Relaxed structures: R-3m HgIn(11-20) on Pm-3m Sc3InN(100)

3 cells of HgIn(11-20) on 4 of Sc3InN(100), with [1-100] along [011]; the film is strained by −0.9% and −2.9% in the plane and +3.3% along its normal. The learned potential PET-MAD placed the film on the substrate, for up to three pairs of terminations. DFT then relaxed up to 6 Å on each side of the interface, with the rest of the substrate held and the rest of the film rigid, and the same atoms of each slab alone.

The interface (21 Hg, 33 In, 12 N and 36 Sc atoms), relaxed in r2SCAN+rVV10:
102
Lattice="4.453 4.453 0 -8.9061 8.9061 0 0 0 38.4" pbc="T T F"
Sc -2.225 2.226 6.814
Sc -6.678 6.679 6.814
Sc -2.225 6.679 6.814
Sc -6.678 11.132 6.814
In -0.001 4.449 6.9
In -4.454 8.902 6.9
In -0.001 8.902 6.9
In -4.454 13.355 6.9
Sc 0.002 2.224 8.98
Sc -2.224 4.449 8.982
Sc 2.229 4.449 8.982
Sc -4.451 6.677 8.98
N -2.227 6.675 8.995
Sc 0.002 6.677 8.98
N 2.226 6.675 8.995
Sc -6.677 8.902 8.982
Sc -2.224 8.902 8.982
N -6.68 11.128 8.995
Sc -4.451 11.13 8.98
N -2.227 11.128 8.995
Sc -2.224 2.228 11.206
Sc 2.229 2.228 11.206
In 0 4.45 11.243
Sc -6.677 6.681 11.206
Sc -2.224 6.681 11.206
In -4.453 8.903 11.243
In 0 8.903 11.243
In -4.453 13.356 11.243
N -2.227 2.226 13.427
Sc 0 2.227 13.427
N 2.227 2.227 13.427
Sc -2.226 4.453 13.427
Sc 2.226 4.453 13.427
N -6.679 6.679 13.427
Sc -4.453 6.679 13.427
N -2.226 6.679 13.427
Sc 0 6.679 13.427
Sc -6.679 8.906 13.427
Sc -2.226 8.906 13.427
Sc -4.453 11.133 13.427
Sc -2.198 2.233 15.672
Sc 2.223 2.221 15.674
In -4.444 4.451 15.652
In 0.012 4.454 15.66
Sc -6.668 6.674 15.667
Sc -2.228 6.676 15.666
In -8.898 8.904 15.66
In -4.449 8.904 15.651
N -2.188 2.23 17.774
N -6.661 6.673 17.764
N -2.216 6.675 17.764
N -6.676 11.129 17.776
Sc -2.194 4.455 18.018
Sc 2.245 4.463 17.998
Sc -4.442 6.663 18.016
Sc 0.025 6.695 17.968
Sc -6.666 8.889 18.02
Sc -2.218 8.897 18.007
Sc -4.444 11.114 17.982
Sc 0.03 2.232 18.066
Hg -4.413 8.939 19.877
Hg 0.033 8.852 19.872
In -4.456 13.232 20.042
In 0.07 4.617 20.073
Hg 0.697 2.231 21.396
In -2.229 3.77 21.608
In -4.023 6.642 21.578
Hg -6.618 8.072 21.559
In -2.213 9.451 21.619
Hg 2.361 5.242 21.724
Hg -0.983 6.733 21.732
In -5.301 11.008 21.745
Hg 0.957 3.551 24.018
Hg -3.507 4.987 24.02
In 0.961 6.484 24.032
In -8.006 9.46 23.994
Hg -3.433 10.967 23.988
In -3.472 8.024 24.168
In -1.334 4.026 25.841
Hg 3.119 5.511 25.841
Hg -1.334 6.995 25.841
Hg -5.787 8.479 25.841
In -1.334 9.964 25.841
In -5.787 11.448 25.841
Hg 0.892 3.277 27.676
Hg -3.561 4.761 27.676
In 0.892 6.246 27.678
In -3.561 7.73 27.678
In -8.014 9.215 27.678
Hg -3.561 10.698 27.676
In -1.33 4.023 29.509
Hg 3.116 5.506 29.546
Hg -1.337 6.99 29.546
Hg -5.79 8.475 29.546
In -1.33 9.961 29.509
In -5.783 11.445 29.509
In 0.892 6.259 31.317
In -3.561 7.743 31.317
In -8.014 9.228 31.317
Hg 0.9 3.29 31.52
Hg -3.553 4.774 31.52
Hg -3.553 10.712 31.52

The strained slab of R-3m HgIn(11-20) alone (21 Hg and 21 In atoms), relaxed in r2SCAN+rVV10:
42
Lattice="4.453 4.453 0 -8.9061 8.9061 0 0 0 25.6" pbc="T T F"
Hg 1.061 3.126 7.179
Hg -3.401 4.609 7.172
Hg -3.405 10.548 7.176
In 1.035 6.093 7.265
In -3.405 7.578 7.263
In -7.864 9.063 7.268
Hg 3.263 5.339 9.034
Hg -1.188 6.823 9.042
Hg -5.636 8.308 9.031
In -1.181 3.853 9.15
In -1.179 9.793 9.151
In -5.631 11.276 9.162
In 1.044 6.088 10.889
In -3.413 7.573 10.888
In -7.862 9.057 10.884
Hg 1.043 3.119 10.97
Hg -3.407 4.603 10.969
Hg -3.404 10.541 10.971
In -1.183 3.861 12.807
Hg 3.27 5.345 12.807
Hg -1.183 6.829 12.807
Hg -5.636 8.314 12.807
In -1.184 9.798 12.807
In -5.636 11.282 12.807
Hg 1.042 3.111 14.643
Hg -3.411 4.595 14.643
In 1.042 6.081 14.645
In -3.411 7.565 14.645
In -7.864 9.049 14.645
Hg -3.411 10.533 14.643
In -1.18 3.858 16.476
Hg 3.267 5.34 16.513
Hg -1.187 6.825 16.513
Hg -5.64 8.309 16.513
In -1.18 9.795 16.476
In -5.633 11.279 16.476
In 1.042 6.093 18.284
In -3.411 7.578 18.284
In -7.864 9.062 18.284
Hg 1.05 3.124 18.487
Hg -3.402 4.609 18.487
Hg -3.402 10.546 18.487

The interface (21 Hg, 33 In, 12 N and 36 Sc atoms), relaxed in r2SCAN+rVV10:
102
Lattice="4.453 4.453 0 -8.9061 8.9061 0 0 0 38.4" pbc="T T F"
Sc -0.001 2.221 6.849
Sc -2.226 4.449 6.848
Sc 2.227 4.449 6.848
Sc -4.454 6.674 6.849
Sc -0.001 6.674 6.849
Sc -6.679 8.902 6.848
Sc -2.226 8.902 6.848
Sc -4.454 11.127 6.849
N -2.227 6.672 6.956
N 2.226 6.672 6.956
N -6.68 11.125 6.956
N -2.227 11.125 6.956
Sc -2.224 2.228 9.139
Sc 2.229 2.228 9.139
In -4.451 4.45 9.113
In 0.002 4.45 9.113
Sc -6.677 6.681 9.139
Sc -2.224 6.681 9.139
In -8.904 8.903 9.113
In -4.451 8.903 9.113
N -2.227 2.226 11.36
Sc 0 2.227 11.36
N 2.227 2.227 11.36
Sc -2.226 4.453 11.36
Sc 2.226 4.453 11.36
N -6.679 6.679 11.36
Sc -4.453 6.679 11.36
N -2.226 6.679 11.36
Sc 0 6.679 11.36
Sc -6.679 8.906 11.36
Sc -2.226 8.906 11.36
Sc -4.453 11.133 11.36
Sc 2.222 2.226 13.589
In -0.007 4.452 13.564
In 4.449 4.452 13.566
Sc -2.235 6.68 13.589
Sc 2.22 6.681 13.586
In -4.458 8.91 13.569
In -0.009 8.908 13.567
Sc -2.232 11.137 13.593
Sc -0.013 2.224 15.796
N 2.214 2.232 15.791
Sc -2.244 4.452 15.796
Sc 2.214 4.456 15.789
Sc -4.466 6.687 15.806
N -2.239 6.677 15.792
Sc -0.013 6.677 15.793
N 2.215 6.678 15.784
Sc -6.691 8.911 15.809
Sc -2.237 8.909 15.802
Sc -4.465 11.138 15.807
N -2.238 11.14 15.808
In -0.019 4.444 17.876
In 4.433 4.451 17.882
In -4.464 8.928 17.88
In -0.025 8.895 17.867
Sc 2.206 2.235 18.078
Sc -2.235 6.66 18.067
Sc 2.201 6.681 18.065
Sc -2.255 11.133 18.089
Hg -4.427 6.622 20.088
Hg 2.257 4.539 20.216
Hg 0 6.606 20.153
Hg -6.808 9.052 20.186
In -0.091 2.267 20.282
Hg -2.273 4.303 20.288
In -2.296 8.804 20.309
In -4.642 11.114 20.387
In -6.585 6.773 22.057
In -2.159 6.364 22.344
In 1.514 3.102 22.65
In 0.582 7.809 22.895
In 2.907 5.997 23.094
Hg -4.001 8.422 23.237
Hg -7.934 9.063 23.237
In -4.962 10.983 23.949
Hg -0.481 4.627 24.046
Hg -5.02 5.582 24.192
In 1.869 3.879 25.914
In -2.584 5.364 25.914
Hg 1.869 6.848 25.914
Hg -2.584 8.332 25.914
Hg -7.037 9.817 25.914
In -2.584 11.301 25.914
Hg -0.358 4.614 27.749
Hg -4.811 6.098 27.749
Hg -4.811 12.036 27.749
In -0.358 1.646 27.752
In -0.358 7.584 27.752
In -4.811 9.068 27.752
In 1.873 3.876 29.582
In -2.58 5.361 29.582
Hg 1.866 6.844 29.62
Hg -2.587 8.328 29.62
Hg -7.04 9.812 29.62
In -2.58 11.298 29.582
In -0.358 1.659 31.39
In -0.358 7.596 31.39
In -4.811 9.081 31.39
Hg -0.35 4.627 31.593
Hg -4.803 6.112 31.593
Hg -4.803 12.049 31.593
